Relaxed surfaces of Nb4H3Se2S6 (P63/mmc)

Miller indices refer to the conventional cell with roughly a = 6.6 Å, c = 12.4 Å. A slab's termination, or an adsorbate's site, needn't be the most stable one. Unless it was free, the lattice is the bulk crystal's, which may come from another functional.

A (0001) slab (6 H, 8 Nb, 12 S and 4 Se atoms), relaxed in LDA:
30
Lattice="6.6307 0 0 -3.3154 5.7424 0 0 0 24.2603" pbc="T T F"
Se 0 3.828 7.375
S 1.68 0.97 7.537
S 4.951 0.97 7.537
S 3.315 3.803 7.537
Nb 0 0 9.123
Nb 3.315 0.009 9.131
H 0 1.92 9.127
Nb 1.666 2.867 9.131
Nb 4.965 2.867 9.131
H -1.653 4.782 9.127
H 1.653 4.782 9.127
S 1.678 0.969 10.711
S 4.953 0.969 10.711
S 3.315 3.805 10.711
Se 0 3.828 10.863
Se 3.315 1.914 13.397
S 0 1.937 13.549
S -1.637 4.774 13.549
S 1.637 4.774 13.549
Nb 0 0 15.137
H 1.663 0.96 15.133
H 4.968 0.96 15.133
Nb -1.65 2.876 15.129
Nb 1.65 2.876 15.129
H 3.315 3.822 15.133
Nb 0 5.733 15.129
S 0 1.94 16.723
S -1.636 4.773 16.723
S 1.636 4.773 16.723
Se 3.315 1.914 16.885
